Relaxed structures: F-43m GaP(110) on R-3c Ga2O3(01-12)

4 cells of GaP(110) on 3 of Ga2O3(01-12), with [001] along [01-1-1]; the film is strained by −2.1% and −2.7% in the plane and +1.4% along its normal. The learned potential PET-MAD placed the film on the substrate, for up to three pairs of terminations. DFT then relaxed up to 6 Å on each side of the interface, with the rest of the substrate held and the rest of the film rigid, and the same atoms of each slab alone.

The strained slab of F-43m GaP(110) alone (40 Ga and 40 P atoms), relaxed in r2SCAN+rVV10:
80
Lattice="0 5.3197 0 -14.9564 0 0 0 0 32" pbc="T T F"
P -13.027 4.202 6.994
P -9.288 4.202 6.993
P -5.549 4.202 6.993
P -1.81 4.202 6.994
Ga -14.897 0.037 7.626
Ga -11.158 0.037 7.626
Ga -7.419 0.037 7.626
Ga -3.68 0.037 7.626
Ga -13.027 3.097 9.091
Ga -9.287 3.097 9.091
Ga -5.548 3.097 9.091
Ga -1.809 3.097 9.091
P -14.896 1.722 9.2
P -11.157 1.723 9.2
P -7.418 1.722 9.2
P -3.679 1.723 9.2
Ga -14.896 0.409 11.149
Ga -11.157 0.409 11.149
Ga -7.418 0.409 11.149
Ga -3.679 0.409 11.149
P -13.026 4.357 11.104
P -9.287 4.357 11.104
P -5.548 4.357 11.104
P -1.809 4.357 11.104
P -14.896 1.719 13.075
P -11.157 1.719 13.075
P -7.417 1.719 13.075
P -3.678 1.719 13.075
Ga -13.026 3.081 13.076
Ga -9.287 3.081 13.076
Ga -5.548 3.081 13.076
Ga -1.809 3.081 13.076
Ga -14.896 0.421 15.024
Ga -11.156 0.421 15.024
Ga -7.417 0.421 15.024
Ga -3.678 0.421 15.024
P -13.026 4.378 15.024
P -9.287 4.378 15.024
P -5.548 4.378 15.024
P -1.809 4.378 15.024
P -14.896 1.719 16.973
P -11.157 1.719 16.973
P -7.417 1.719 16.973
P -3.678 1.719 16.973
Ga -13.026 3.081 16.973
Ga -9.287 3.081 16.973
Ga -5.548 3.081 16.973
Ga -1.809 3.081 16.973
Ga -14.896 0.421 18.922
Ga -11.156 0.421 18.922
Ga -7.417 0.421 18.922
Ga -3.678 0.421 18.922
P -13.026 4.378 18.922
P -9.287 4.378 18.922
P -5.548 4.378 18.922
P -1.809 4.378 18.922
Ga -13.026 3.063 20.84
Ga -9.287 3.063 20.84
Ga -5.548 3.063 20.84
Ga -1.808 3.063 20.84
P -14.897 1.694 20.887
P -11.158 1.694 20.887
P -7.419 1.694 20.887
P -3.68 1.694 20.887
P -13.028 4.377 22.785
P -9.289 4.377 22.785
P -5.55 4.377 22.785
P -1.81 4.377 22.785
Ga -14.896 0.425 22.897
Ga -11.157 0.425 22.897
Ga -7.418 0.425 22.897
Ga -3.678 0.425 22.897
Ga -13.03 2.699 24.368
Ga -9.291 2.699 24.368
Ga -5.552 2.699 24.368
Ga -1.813 2.699 24.368
P -14.9 1.544 24.994
P -11.161 1.544 24.994
P -7.422 1.544 24.994
P -3.683 1.544 24.994
